Relaxed surfaces of CsW3Te3 (P63/m)

Miller indices refer to the conventional cell with roughly a = 10.1 Å, c = 4.6 Å. A slab's termination, or an adsorbate's site, needn't be the most stable one. Unless it was free, the lattice is the bulk crystal's, which may come from another functional.

A (10-10) slab (4 Cs, 12 Te and 12 W atoms), relaxed in r2SCAN+rVV10:
28
Lattice="4.5528 0 0 0 10.2062 0 0 0 31.321" pbc="T T F"
Te 1.138 3.846 8.163
Cs 1.138 10.204 8.388
Te 3.415 7.089 8.568
W 3.415 4.503 9.799
W 1.138 6.028 9.994
Te 3.415 1.811 10.806
W 1.138 3.58 11.015
W 3.415 6.623 11.402
Te 1.138 8.382 11.653
W 3.415 4.175 12.432
W 1.138 5.692 12.624
Te 1.138 3.098 13.844
Cs 3.415 -0.001 14.202
Te 3.415 6.374 14.266
Cs 1.138 5.104 17.119
Te 1.138 8.935 17.055
Te 3.415 2.005 17.477
W 3.415 9.617 18.697
W 1.138 0.928 18.889
Te 3.415 6.927 19.668
W 1.138 8.687 19.919
W 3.415 1.523 20.306
Te 1.138 3.292 20.515
W 3.415 9.281 21.327
W 1.138 0.6 21.523
Te 1.138 8.22 22.753
Cs 3.415 5.106 22.933
Te 3.415 1.257 23.158

A (21-30) slab (8 Cs, 24 Te and 24 W atoms), relaxed in r2SCAN+rVV10:
56
Lattice="4.5528 0 0 0 27.0031 0 0 0 32.6866" pbc="T T F"
Te 1.138 18.273 8.214
Te 3.415 15.082 8.883
W 3.415 17.747 9.865
W 1.138 16.252 10.199
Cs 3.415 11.574 10.38
Te 3.415 20.514 10.592
W 1.138 18.782 10.997
Te 1.138 8.74 11.615
W 3.415 15.793 11.657
Te 1.138 14.054 12.062
Te 3.415 5.555 12.275
Cs 1.138 22.941 12.442
W 3.415 18.324 12.455
W 1.138 16.829 12.786
W 3.415 8.203 13.313
Cs 3.415 2.034 13.645
W 1.138 6.7 13.623
Te 1.138 19.507 13.789
Te 3.415 10.958 14.11
W 1.138 9.212 14.452
Te 3.415 16.291 14.482
Te 1.138 26.125 14.737
W 3.415 6.212 15.071
Te 1.138 4.459 15.418
Te 3.415 22.872 15.45
Cs 1.138 13.52 15.836
W 3.415 8.726 15.91
W 1.138 7.229 16.222
W 3.415 25.561 16.464
W 1.138 24.064 16.777
Cs 3.415 19.269 16.851
Te 1.138 9.918 17.237
Te 3.415 1.328 17.269
W 1.138 26.577 17.615
Te 3.415 6.664 17.949
Te 1.138 16.499 18.204
W 3.415 23.578 18.235
Te 1.138 21.831 18.577
Te 3.415 13.282 18.898
Cs 1.138 3.753 19.042
W 3.415 26.089 19.064
W 1.138 24.587 19.373
W 3.415 15.961 19.9
Cs 3.415 9.848 20.244
W 1.138 14.465 20.232
Te 1.138 0.231 20.412
Te 3.415 18.735 20.625
W 1.138 16.996 21.03
Te 3.415 24.049 21.072
W 3.415 14.007 21.69
Te 1.138 12.275 22.095
Cs 1.138 21.215 22.307
W 3.415 16.538 22.487
W 1.138 15.042 22.822
Te 1.138 17.707 23.803
Te 3.415 14.516 24.473

A (12-30) slab (8 Cs, 24 Te and 24 W atoms), relaxed in r2SCAN+rVV10:
56
Lattice="4.5528 0 0 0 27.0031 0 0 0 33.004" pbc="T T F"
Te 1.138 19.191 8.221
Te 3.415 22.118 9.673
Te 3.415 16.433 9.958
W 3.415 19.275 9.952
Cs 1.138 25.058 10.535
W 1.138 20.638 10.653
W 1.138 17.988 10.786
Te 1.138 1.743 11.633
W 3.415 20.717 12.179
W 3.415 18.067 12.312
Cs 3.415 13.704 12.589
W 1.138 19.431 13.01
Te 1.138 22.291 13.017
Te 3.415 4.659 13.078
Te 1.138 16.578 13.298
W 3.415 1.818 13.401
Te 3.415 25.953 13.449
Cs 1.138 7.598 13.812
W 1.138 3.191 14.085
W 1.138 0.551 14.241
Te 1.138 11.373 14.732
Te 3.415 19.515 14.787
W 3.415 3.292 15.613
W 3.415 0.646 15.773
Cs 3.415 23.117 15.993
Te 3.415 14.348 16.26
Te 1.138 4.894 16.407
W 1.138 2.015 16.46
W 3.415 11.487 16.544
Te 3.415 8.608 16.597
Te 1.138 26.156 16.744
Cs 1.138 17.388 17.011
W 1.138 12.855 17.231
W 1.138 10.209 17.391
Te 1.138 20.989 18.217
Te 3.415 2.128 18.273
W 3.415 12.951 18.763
W 3.415 10.31 18.919
Cs 3.415 5.904 19.192
W 1.138 11.684 19.603
Te 1.138 14.551 19.555
Te 3.415 23.927 19.706
Te 1.138 8.843 19.926
Te 3.415 18.214 19.987
W 3.415 21.073 19.994
Cs 1.138 26.8 20.415
W 1.138 22.438 20.692
W 1.138 19.787 20.825
Te 3.415 11.758 21.371
W 3.415 22.516 22.218
W 3.415 19.867 22.351
Cs 3.415 15.446 22.469
Te 1.138 24.072 23.047
W 1.138 21.23 23.052
Te 1.138 18.386 23.331
Te 3.415 21.313 24.783

A (11-20) slab (6 Cs, 18 Te and 18 W atoms), relaxed in r2SCAN+rVV10:
42
Lattice="4.5528 0 0 0 17.6777 0 0 0 33.1475" pbc="T T F"
Te 1.138 9.245 8.244
Te 3.415 6.226 9.466
W 3.415 9.022 9.962
Te 3.415 11.872 10.184
W 1.138 7.609 10.557
W 1.138 10.241 10.892
Cs 3.415 3.077 11.569
Cs 1.138 14.581 11.569
W 3.415 7.418 12.073
W 3.415 10.051 12.408
Te 1.138 5.779 12.782
W 1.138 8.637 13
Te 1.138 0.43 13.243
Te 1.138 11.45 13.512
Te 3.415 15.046 14.56
Te 3.415 8.409 14.764
W 3.415 0.199 15.045
Te 3.415 3.057 15.319
W 1.138 16.469 15.638
W 1.138 1.406 15.986
Cs 1.138 5.917 16.579
Cs 3.415 11.76 16.569
W 3.415 16.272 17.162
W 3.415 1.208 17.51
Te 1.138 14.621 17.828
W 1.138 17.479 18.102
Te 1.138 9.268 18.383
Te 1.138 2.632 18.588
Te 3.415 6.228 19.635
Te 3.415 17.248 19.904
W 3.415 9.04 20.148
Te 3.415 11.899 20.365
W 1.138 7.627 20.74
W 1.138 10.26 21.075
Cs 3.415 3.097 21.578
Cs 1.138 14.601 21.578
W 3.415 7.436 22.255
W 3.415 10.068 22.59
Te 1.138 5.806 22.963
W 1.138 8.655 23.185
Te 1.138 11.452 23.681
Te 3.415 8.433 24.904
